Relaxed structures: C2/m Ni3Sn4(001) on Fm-3m Al(100)

1 cell of Ni3Sn4(001) on 3 of Al(100), with [010] along [001]; the film is strained by −1.6% and −1.7% in the plane and +1.6% along its normal. The learned potential PET-MAD placed the film on the substrate, for up to three pairs of terminations. DFT then relaxed up to 6 Å on each side of the interface, with the rest of the substrate held and the rest of the film rigid, and the same atoms of each slab alone.

The interface (18 Al, 9 Ni and 12 Sn atoms), relaxed in r2SCAN+rVV10:
39
Lattice="2.8127 2.8127 0 -5.6254 2.8127 0 0 0 38.4" pbc="T T F"
Al -1.409 1.403 6.515
Al -4.221 4.216 6.515
Al -1.409 4.216 6.515
Al -2.815 2.811 8.545
Al -0.002 2.811 8.545
Al 2.81 2.811 8.545
Al -1.407 1.406 10.559
Al 1.406 1.406 10.559
Al -1.407 4.219 10.559
Al -0.001 0 12.614
Al -2.826 2.82 12.594
Al 0.007 2.818 12.597
Al -1.404 1.403 14.566
Al -1.404 4.225 14.619
Al 1.392 1.425 14.713
Al -2.789 2.794 16.549
Al -0.001 2.811 16.639
Al -0.059 0.064 16.749
Ni -1.518 1.515 18.272
Sn -1.4 4.214 18.728
Sn 0.962 1.853 19.241
Ni -3.051 3.054 20.293
Sn -1.403 1.408 21.158
Ni 1.058 1.759 21.941
Sn -1.956 4.77 21.874
Ni -0.593 0.598 23.627
Sn -0.398 3.216 23.739
Sn -3.741 3.753 24.382
Ni -2.115 2.139 25.34
Sn -0.486 0.529 26.296
Sn -1.017 3.877 26.936
Ni -3.634 3.683 27.05
Ni -2.481 5.34 28.712
Sn 0.549 2.306 28.867
Sn -2.802 2.849 29.409
Ni -1.151 1.194 30.425
Sn -2.363 5.218 31.509
Ni -2.65 2.692 31.875
Sn -0.103 2.961 32.002

The strained slab of C2/m Ni3Sn4(001) alone (9 Ni and 12 Sn atoms), relaxed in r2SCAN+rVV10:
21
Lattice="2.8127 2.8127 0 -5.6254 2.8127 0 0 0 26.88" pbc="T T F"
Sn -1.356 4.181 6.772
Ni -1.611 1.623 6.902
Sn 0.915 1.899 7.288
Ni -3.092 3.103 8.356
Sn -1.448 1.455 9.36
Sn -1.986 4.808 9.896
Ni 1.049 1.772 10.045
Ni -0.621 0.622 11.728
Sn -0.426 3.241 11.84
Sn -3.769 3.778 12.483
Ni -2.143 2.164 13.441
Sn -0.514 0.553 14.397
Sn -1.045 3.902 15.037
Ni -3.662 3.708 15.151
Ni -2.509 5.364 16.813
Sn 0.521 2.331 16.968
Sn -2.83 2.873 17.51
Ni -1.179 1.218 18.526
Sn -2.391 5.242 19.61
Ni -2.679 2.717 19.976
Sn -0.131 2.985 20.103
